Relaxed structures: I4/mmm In(101) on I-42d AgInSe2(110)

11 cells of In(101) on 2 of AgInSe2(110), with [1-2-1] along [1-10]; the film is strained by +1.0% and −3.6% in the plane and +2.4% along its normal. The learned potential PET-MAD placed the film on the substrate, for up to three pairs of terminations. DFT then relaxed up to 6 Å on each side of the interface, with the rest of the substrate held and the rest of the film rigid, and the same atoms of each slab alone.

The interface (Ag22In77Se44), relaxed in r2SCAN+rVV10:
143
Lattice="5.1362 6.9808 0 -9.4878 6.9808 0 0 0 50.4" pbc="T T F"
Se -4.614 6.185 7.303
Se 2.698 6.185 7.303
Se 0.02 2.693 7.851
Se -2.156 9.674 7.851
In -2.646 7.216 8.433
In 4.666 7.216 8.433
Ag -4.986 3.939 8.477
Ag 2.326 3.939 8.477
Ag -5.486 6.789 9.681
Ag 1.826 6.789 9.681
In -1.106 3.61 9.984
Se -8.168 6.192 9.976
Se -0.856 6.192 9.976
In -3.282 10.591 9.984
Se -5.657 9.51 10.058
Se 1.655 9.51 10.058
Se 0.095 2.654 12.106
Se -4.672 6.073 12.121
Se 2.64 6.073 12.121
Ag -2.193 6.985 12.131
Ag 5.119 6.985 12.131
Se -2.081 9.635 12.106
In -6.928 10.443 12.128
In 0.384 10.443 12.128
Ag -1.088 3.49 14.292
Se -8.288 6.127 14.315
Se -0.976 6.127 14.315
In -5.832 6.981 14.292
In 1.48 6.981 14.292
Se -5.747 9.58 14.269
Se 1.565 9.58 14.269
Ag -3.264 10.471 14.292
Se -4.632 6.127 16.435
Se 2.68 6.127 16.435
In 0 0 16.458
Se 0.084 2.599 16.481
Ag -4.744 3.49 16.458
Ag 2.568 3.49 16.458
In -2.176 6.981 16.458
Se -2.091 9.58 16.481
Se -3.544 2.636 18.648
In -1.088 3.49 18.625
Se -1.003 6.09 18.602
Ag -5.832 6.981 18.625
Ag 1.48 6.981 18.625
Se -5.72 9.617 18.648
In -3.264 10.471 18.625
Se -3.179 13.07 18.602
Ag 0 0 20.792
Se 0.112 2.636 20.769
In -4.744 3.49 20.792
In 2.568 3.49 20.792
Se -4.659 6.09 20.815
Se 2.653 6.09 20.815
Ag -2.176 6.981 20.792
Se -2.064 9.617 20.769
Se -5.747 9.58 22.935
Se 1.565 9.58 22.935
Ag -1.088 3.49 22.958
Se -8.288 6.127 22.981
Se -0.976 6.127 22.981
In -5.832 6.981 22.958
In 1.48 6.981 22.958
Ag -3.264 10.471 22.958
Se 2.711 6.08 25.048
Se 0.083 2.602 25.129
Ag -4.726 3.524 25.123
Se -4.643 6.139 25.104
In -9.477 6.989 25.137
In -2.176 6.955 25.144
Se -2.054 9.556 25.104
Ag -6.916 10.435 25.141
Ag 1.401 6.986 27.109
In -3.339 10.424 27.172
In -1.126 3.443 27.267
Se -1.052 6.062 27.34
Ag -5.914 6.904 27.296
Se -5.759 9.543 27.305
Se 1.568 9.593 27.293
Se -3.26 13.031 27.331
Se 0.191 2.486 29.326
Se 2.537 6.081 29.332
Se -2.056 9.656 29.323
Se -4.611 6.026 29.398
In -4.58 3.386 29.602
In -6.736 10.425 29.603
Ag -2.081 6.785 29.764
Ag -4.258 13.716 29.77
In 0.349 6.464 31.078
In -3.162 11.582 31.251
In -0.869 2.981 31.877
In -5.519 6.493 31.898
In 3.399 6.762 32.061
In -2.666 8.507 32.09
In 1.333 9.189 32.087
In -5.56 9.559 32.085
In -2.59 5.451 32.44
In -8.276 7.765 32.453
In 1.565 4.445 33.003
In -1.049 10.827 33.423
In 1.162 7.712 34.811
In -4.043 10.222 34.841
In -0.648 5.099 34.924
In -0.74 1.882 35.002
In -3.536 3.825 35.02
In 3.583 5.762 35.019
In -7.845 6.052 34.989
In -4.785 6.777 34.95
In -1.858 8 34.993
In -7.03 9.362 35.061
In -2.467 2.558 37.742
In 0.658 3.193 37.742
In -4.588 5.096 37.742
In -1.462 5.731 37.742
In 1.663 6.366 37.742
In 4.789 7 37.742
In -6.709 7.635 37.742
In -3.583 8.269 37.742
In -0.457 8.904 37.742
In -5.704 10.808 37.742
In -2.578 11.443 37.742
In -4.234 3.235 40.431
In -1.108 3.87 40.431
In 2.018 4.504 40.431
In -6.355 5.774 40.431
In -3.229 6.408 40.431
In -0.103 7.043 40.431
In 3.023 7.678 40.431
In -8.475 8.312 40.431
In -5.349 8.947 40.431
In -2.224 9.581 40.431
In -4.344 12.12 40.431
In -0.751 2.027 43.167
In -2.872 4.565 43.167
In 0.254 5.2 43.167
In 3.38 5.835 43.167
In -8.118 6.469 43.167
In -4.993 7.104 43.167
In -1.867 7.738 43.167
In 1.259 8.373 43.167
In -7.113 9.642 43.167
In -3.987 10.277 43.167
In -0.862 10.912 43.167

The strained slab of I4/mmm In(101) alone (In55), relaxed in r2SCAN+rVV10:
55
Lattice="5.1362 6.9808 0 -9.4878 6.9808 0 0 0 24" pbc="T T F"
In -1.086 3.61 6.51
In 2.039 4.244 6.508
In -6.333 5.514 6.508
In -3.208 6.15 6.509
In -0.082 6.782 6.508
In 3.044 7.418 6.509
In -8.454 8.053 6.51
In -5.327 8.687 6.51
In -2.201 9.323 6.507
In 0.925 9.956 6.506
In -4.324 11.86 6.505
In -0.813 1.86 9.226
In -2.933 4.399 9.224
In 0.191 5.035 9.226
In 3.317 5.666 9.224
In -8.182 6.3 9.224
In -5.057 6.936 9.226
In -1.93 7.573 9.225
In 1.198 8.207 9.224
In -7.175 9.476 9.226
In -4.048 10.11 9.224
In -0.922 10.744 9.224
In -2.577 2.618 12.004
In 0.548 3.252 12.004
In -4.698 5.156 12.004
In -1.572 5.79 12.004
In 1.554 6.425 12.004
In 4.679 7.06 12.004
In -6.819 7.694 12.004
In -3.693 8.329 12.004
In -0.567 8.964 12.004
In -5.813 10.867 12.004
In -2.688 11.502 12.004
In 0.903 1.391 14.693
In -4.344 3.295 14.693
In -1.218 3.929 14.693
In 1.908 4.564 14.693
In -6.464 5.833 14.693
In -3.339 6.468 14.693
In -0.213 7.102 14.693
In 2.913 7.737 14.693
In -5.459 9.006 14.693
In -2.333 9.641 14.693
In -4.454 12.179 14.693
In -0.861 2.086 17.429
In -2.982 4.625 17.429
In 0.144 5.26 17.429
In 3.27 5.894 17.429
In -8.228 6.529 17.429
In -5.102 7.163 17.429
In -1.977 7.798 17.429
In 1.149 8.432 17.429
In -7.223 9.702 17.429
In -4.097 10.336 17.429
In -0.971 10.971 17.429
